Relaxed surfaces of LaVO4 (I41/a)

Miller indices refer to the conventional cell with roughly a = 5.2 Å, c = 11.8 Å. A slab's termination, or an adsorbate's site, needn't be the most stable one. Unless it was free, the lattice is the bulk crystal's, which may come from another functional.

A (001) slab (4 La, 16 O and 4 V atoms), relaxed in r2SCAN+rVV10:
24
Lattice="5.1827 0 0 0 5.1827 0 0 0 26.4225" pbc="T T F"
O 0.774 0.119 7.88
O 4.408 2.472 7.88
V 0 1.296 8.806
La 2.591 3.887 8.8
O 3.879 0.518 9.695
O 1.304 2.073 9.695
O 3.891 3.184 10.793
O 1.291 4.59 10.793
La 2.591 1.296 11.714
V 0 3.887 11.7
O 0.66 2.619 12.639
O 4.523 5.154 12.639
O 3.251 2.619 13.784
O 1.931 5.154 13.784
La 0 1.296 14.709
V 2.591 3.887 14.722
O 1.3 3.184 15.63
O 3.883 4.59 15.63
O 1.288 0.518 16.728
O 3.895 2.073 16.728
V 2.591 1.296 17.617
La 0 3.887 17.622
O 3.366 0.119 18.542
O 1.817 2.472 18.542

A (118) slab (16 La, 64 O and 16 V atoms), relaxed in r2SCAN+rVV10:
96
Lattice="7.3294 0 0 3.6647 15.8213 0 0 0 30.113" pbc="T T F"
O 7.844 7.162 7.929
O 6.433 5.129 9.067
V 6.775 6.782 9.16
La 2.697 6.977 9.201
O 3.015 4.626 9.254
O 5.233 7.675 9.382
O 7.094 9.899 10.151
O 2.317 2.097 10.299
O 2.596 9.132 10.294
O 7.953 6.965 10.44
V 2.795 3.674 10.64
La 6.607 3.483 10.731
O 6.865 1.036 10.799
La 4.921 9.486 11.067
V 8.482 9.841 11.105
O 4.29 3.553 11.534
O 1.423 4.382 11.457
O 3.394 6.588 11.527
O 8.911 11.405 11.513
O 9.817 14.364 11.799
O 6.529 13.809 11.885
O 6.062 5.596 12.028
La 2.516 0.334 12.072
V 6.344 0.169 12.153
O 7.992 8.976 12.54
V 4.702 6.413 12.633
O 5.796 11.157 12.624
O 4.822 0.872 12.676
La 8.368 6.471 12.721
O 5.232 8.043 12.891
O 6.841 3.027 13.083
O 0.382 0.226 13.249
O 3.381 10.09 13.22
V 6.236 12.742 13.155
La 9.905 12.528 13.34
O 2.296 2.345 13.384
La 4.555 3.05 13.986
O 4.085 5.532 13.969
O 4.846 13.357 13.969
V 0.894 3.036 14.116
O 7.629 12.514 14.156
O 2.38 7.685 14.425
O 1.312 4.657 14.47
O 6.654 15.503 14.475
O 6.839 6.866 14.641
La 6.594 9.5 14.572
V 2.927 9.305 14.651
O 9.395 14.542 14.859
O 8.929 10.238 15.254
O 0.491 2.092 15.472
La 4.4 15.28 15.541
V 8.067 15.474 15.462
O 6.018 4.301 15.643
O 4.34 9.276 15.638
O 4.949 1.273 15.688
V 6.435 5.923 15.997
O 3.366 12.266 15.957
O 3.244 3.427 16.144
La 2.774 5.909 16.127
O 6.148 11.423 16.144
O 5.033 6.614 16.729
La 8.419 12.251 16.773
O 6.947 8.732 16.864
O 7.613 14.689 16.893
O 7.817 5.932 17.03
V 4.758 12.038 16.957
O 2.098 0.915 17.222
La 6.291 2.487 17.392
O 2.507 8.086 17.437
V 2.628 2.545 17.479
O 5.198 13.623 17.489
O 10.332 15.803 17.573
La 4.814 8.624 18.041
V 8.315 8.789 17.96
O 1.267 3.362 18.085
O 4.465 10.971 18.228
O 8.507 10.415 18.314
O 3.935 2.37 18.586
O 3.039 5.406 18.579
O 9.413 13.374 18.6
O 5.906 4.576 18.656
V 9.841 14.938 19.008
La 6.073 15.294 19.046
O 7.794 7.922 19.314
La 8.052 5.476 19.382
V 4.534 5.285 19.473
O 6.706 1.993 19.673
O 5.013 6.861 19.814
O 8.398 15.648 19.819
O 3.9 14.88 19.962
O 2.096 1.283 20.731
La 4.632 1.981 20.912
O 4.314 4.333 20.859
V 0.555 2.176 20.953
O 0.897 3.83 21.046
O 6.815 1.796 22.184

A (112) slab (8 La, 32 O and 8 V atoms), relaxed in r2SCAN+rVV10:
48
Lattice="6.9902 0 0 0 7.3294 0 0 0 27.9276" pbc="T T F"
O 6.123 4.091 7.956
O 4.766 6.742 8.085
O 3.503 1.943 8.54
O 2.538 4.658 8.69
V 5.971 5.612 8.679
O 0.325 6.788 8.718
La 5.92 1.604 8.814
V 2.591 3.138 9.391
La 2.734 6.88 9.434
O 1.029 2.477 9.757
O 5.42 5.261 10.23
O 4.695 0.674 10.663
O 3.269 3.271 10.958
O 0.976 0.266 11.444
O 2.955 5.971 11.718
V 4.911 0.954 12.335
O 0.452 4.89 12.325
O 5.95 2.328 12.387
La 1.383 2.608 12.391
La 4.893 4.605 12.407
V 1.436 6.31 12.448
O 3.452 1.396 13.114
O 5.538 6.912 13.143
O 2.884 4.112 13.861
O 1.491 6.882 14.067
O 0.922 2.268 14.814
O 5.827 4.082 14.785
La 2.992 1.057 15.537
O 5.414 1.337 15.54
V 2.939 4.684 15.48
La 6.471 6.39 15.52
V 6.454 2.711 15.593
O 3.922 6.104 15.602
O 1.419 5.023 16.21
O 3.399 3.398 16.484
O 1.106 0.393 16.97
O 6.669 2.99 17.265
O 5.944 5.733 17.698
O 3.345 1.187 18.171
V 1.784 0.526 18.537
La 1.64 4.114 18.493
La 5.445 2.061 19.113
O 4.049 4.206 19.21
V 5.394 5.382 19.249
O 1.837 6.336 19.237
O 0.871 1.722 19.388
O 6.598 4.252 19.843
O 5.241 6.904 19.972

A (114) slab (10 La, 40 O and 10 V atoms), relaxed in r2SCAN+rVV10:
60
Lattice="7.3294 0 0 3.6647 9.4421 0 0 0 29.2108" pbc="T T F"
O 7.766 8.149 8.133
V 6.694 8.105 9.421
La 9.937 8.322 9.418
O 5.13 9.016 9.422
O 3.353 1.899 9.524
O 6.387 6.497 9.778
O 6.195 1.242 9.896
O 2.93 6.086 10.148
La 1.205 1.755 10.542
V 4.726 2.11 10.481
O 5.093 3.736 10.471
O 7.875 8.637 10.6
O 2.118 3.78 11.644
V 2.599 5.444 11.673
La 6.244 5.309 11.828
O 10.551 8.517 11.813
O 4.207 1.64 12.085
O 8.563 6.301 12.256
O 6.961 2.915 12.373
O 5.887 7.705 12.421
O 1.481 0.826 12.706
O 3.967 5.556 12.739
V 4.559 8.644 12.883
La 8.211 8.702 12.923
La 2.83 2.646 13.908
V 6.497 2.505 13.955
O 6.046 0.855 14.118
O 5.127 3.49 14.344
O 6.767 5.667 14.282
O 4.105 8.11 14.448
O 3.224 0.303 14.763
O 7.892 2.747 14.929
O 2.202 4.923 14.867
O 8.612 7.559 15.093
La 4.499 5.767 15.302
V 8.162 5.908 15.256
V 6.435 9.211 16.328
La 10.112 9.154 16.288
O 3.363 2.857 16.471
O 5.848 7.587 16.505
O 1.443 0.708 16.79
O 7.697 5.498 16.838
O 6.096 2.112 16.955
O 3.123 6.773 17.126
La 8.415 3.104 17.383
O 7.772 9.338 17.398
V 4.731 2.969 17.537
O 5.212 4.633 17.567
O 10.449 9.219 18.611
O 2.236 4.677 18.74
V 2.603 6.303 18.73
La 6.124 6.659 18.668
O 4.4 2.328 19.063
O 8.464 7.171 19.315
O 0.943 1.916 19.433
O 3.976 6.515 19.687
La 4.721 0.091 19.793
V 0.635 0.308 19.79
O 5.864 8.84 19.789
O 6.893 0.264 21.078
